Relaxed crystal structures

YbPdPb (P-62m), relaxed in r2SCAN:
{"group": "P-62m", "cell": {"a": 7.866, "c": 3.814}, "sites": [["Yb", "3f", 0.3986, 0, 0], ["Pd", "1a", 0, 0, 0], ["Pd", "2d", "1/3", "2/3", 0.5], ["Pb", "3g", 0.7293, 0, 0.5]]}

CaPdPb (P-62m), relaxed in r2SCAN:
{"group": "P-62m", "cell": {"a": 7.847, "c": 3.936}, "sites": [["Ca", "3f", 0.3994, 0, 0], ["Pd", "1a", 0, 0, 0], ["Pd", "2d", "1/3", "2/3", 0.5], ["Pb", "3g", 0.7315, 0, 0.5]]}

Pd2Si (P-62m), relaxed in r2SCAN:
{"group": "P-62m", "cell": {"a": 6.464, "c": 3.509}, "sites": [["Pd", "3f", 0.3936, 0, 0], ["Si", "1a", 0, 0, 0], ["Si", "2d", "1/3", "2/3", 0.5], ["Pd", "3g", 0.7355, 0, 0.5]]}

YPdAl (P-62m), relaxed in r2SCAN:
{"group": "P-62m", "cell": {"a": 7.136, "c": 4.054}, "sites": [["Y", "3f", 0.4157, 0, 0], ["Pd", "1a", 0, 0, 0], ["Pd", "2d", "1/3", "2/3", 0.5], ["Al", "3g", 0.7649, 0, 0.5]]}

CaMgPd (P-62m), relaxed in r2SCAN:
{"group": "P-62m", "cell": {"a": 7.373, "c": 4.263}, "sites": [["Ca", "3f", 0.4138, 0, 0], ["Pd", "1a", 0, 0, 0], ["Pd", "2d", "1/3", "2/3", 0.5], ["Mg", "3g", 0.7566, 0, 0.5]]}

CaPdCd (P-62m), relaxed in r2SCAN:
{"group": "P-62m", "cell": {"a": 7.44, "c": 4.179}, "sites": [["Ca", "3f", 0.4089, 0, 0], ["Pd", "1a", 0, 0, 0], ["Pd", "2d", "1/3", "2/3", 0.5], ["Cd", "3g", 0.7493, 0, 0.5]]}

SrMgPd (P-62m), relaxed in r2SCAN:
{"group": "P-62m", "cell": {"a": 7.7, "c": 4.371}, "sites": [["Sr", "3f", 0.4165, 0, 0], ["Pd", "1a", 0, 0, 0], ["Pd", "2d", "1/3", "2/3", 0.5], ["Mg", "3g", 0.7644, 0, 0.5]]}

LiYPd (P-62m), relaxed in r2SCAN:
{"group": "P-62m", "cell": {"a": 7.211, "c": 4.018}, "sites": [["Y", "3f", 0.4114, 0, 0], ["Pd", "1a", 0, 0, 0], ["Pd", "2d", "1/3", "2/3", 0.5], ["Li", "3g", 0.7674, 0, 0.5]]}

Mg2Pd (P-62m), relaxed in r2SCAN:
{"group": "P-62m", "cell": {"a": 7.584, "c": 3.23}, "sites": [["Mg", "3f", 0.3908, 0, 0], ["Pd", "1a", 0, 0, 0], ["Pd", "2d", "1/3", "2/3", 0.5], ["Mg", "3g", 0.7241, 0, 0.5]]}

Ca3Mg3Pd2Pt (P-62m), relaxed in r2SCAN:
{"group": "P-62m", "cell": {"a": 7.367, "c": 4.23}, "sites": [["Ca", "3f", 0.4107, 0, 0], ["Pt", "1a", 0, 0, 0], ["Pd", "2d", "1/3", "2/3", 0.5], ["Mg", "3g", 0.7586, 0, 0.5]]}
